Relaxed structures: Pnma Ca3SiO(110) on P63mc ZnO(0001)A

1 cell of Ca3SiO(110) on 8 of ZnO(0001)A, with [001] along [11-20]; the film is strained by −2.5% and −2.8% in the plane and +1.4% along its normal. The learned potential PET-MAD placed the film on the substrate, for up to three pairs of terminations. DFT then relaxed up to 6 Å on each side of the interface, with the rest of the substrate held and the rest of the film rigid, and the same atoms of each slab alone.

The strained slab of Pnma Ca3SiO(110) alone (54 Ca, 18 O and 18 Si atoms), relaxed in r2SCAN+rVV10:
90
Lattice="6.4641 0 0 0 11.1961 0 0 0 38.4" pbc="T T F"
Ca 4.934 0.921 6.96
Si 1.56 0.971 7.037
Ca 2.623 3.664 7.006
Ca 2.57 9.506 7.198
O 4.492 10.301 8.265
O 1.41 4.659 8.414
Ca 6.146 5.687 9.182
Ca 6.462 10.907 9.428
Ca 1.033 2.781 9.558
Si 4.501 2.954 9.59
Ca 3.172 0.315 9.677
Si 1.476 8.334 9.736
Ca 4.494 8.563 9.784
Ca 2.799 5.545 9.882
O 4.657 6.549 10.916
O 1.35 0.926 10.984
Ca 6.371 7.442 12.189
Ca 6.133 1.685 12.349
Ca 2.864 2.05 12.349
Ca 4.845 4.639 12.258
Ca 1.55 10.256 12.333
Si 4.637 10.253 12.345
Si 1.4 4.681 12.457
Ca 3.131 7.391 12.532
O 4.62 2.799 13.705
O 1.388 8.397 13.706
Ca 6.163 9.411 14.929
Ca 3.017 3.861 15.005
Si 1.375 0.923 15.061
Ca 4.429 0.937 15.082
Ca 6.251 3.606 15.146
Ca 1.197 6.53 15.074
Si 4.607 6.541 15.095
Ca 2.932 9.254 15.224
O 1.387 4.666 16.451
O 4.619 10.264 16.451
Ca 6.309 0.081 17.675
Ca 1.583 2.802 17.823
Si 4.638 2.789 17.806
Ca 2.99 5.727 17.752
Si 1.406 8.408 17.84
Ca 4.815 8.395 17.815
Ca 6.221 5.471 17.893
Ca 3.075 11.117 17.97
O 1.388 0.935 19.196
O 4.62 6.533 19.195
Ca 6.163 1.95 20.419
Ca 3.017 7.596 20.495
Si 1.375 4.658 20.551
Ca 4.429 4.672 20.572
Ca 6.251 7.341 20.637
Ca 1.197 10.265 20.564
Si 4.607 10.276 20.585
Ca 2.932 1.792 20.714
O 4.619 2.803 21.941
O 1.387 8.401 21.941
Ca 6.309 3.815 23.165
Ca 2.99 9.461 23.242
Si 1.406 0.946 23.33
Ca 4.815 0.933 23.305
Ca 1.583 6.536 23.314
Si 4.638 6.524 23.296
Ca 6.221 9.205 23.383
Ca 3.075 3.655 23.461
O 1.388 4.67 24.686
O 4.62 10.268 24.686
Ca 6.163 5.684 25.909
Si 1.395 8.381 25.929
Si 4.612 2.817 26.028
Ca 6.389 10.996 26.045
Ca 3.126 0.196 26.051
Ca 1.219 2.807 26.051
Ca 4.395 8.42 26.133
Ca 2.897 5.606 26.195
O 1.424 0.942 27.399
O 4.591 6.514 27.478
Ca 6.449 7.518 28.53
Ca 4.759 4.506 28.599
Si 1.316 4.753 28.613
Ca 6.053 1.525 28.697
Si 4.742 10.091 28.784
Ca 1.775 10.298 28.84
Ca 2.753 2.196 28.936
Ca 3.116 7.372 29.243
O 1.384 8.416 29.994
O 4.731 2.763 30.114
Ca 0.189 3.577 31.154
Si 1.215 0.921 31.32
Ca 4.279 0.952 31.414
Ca 0.147 9.416 31.384
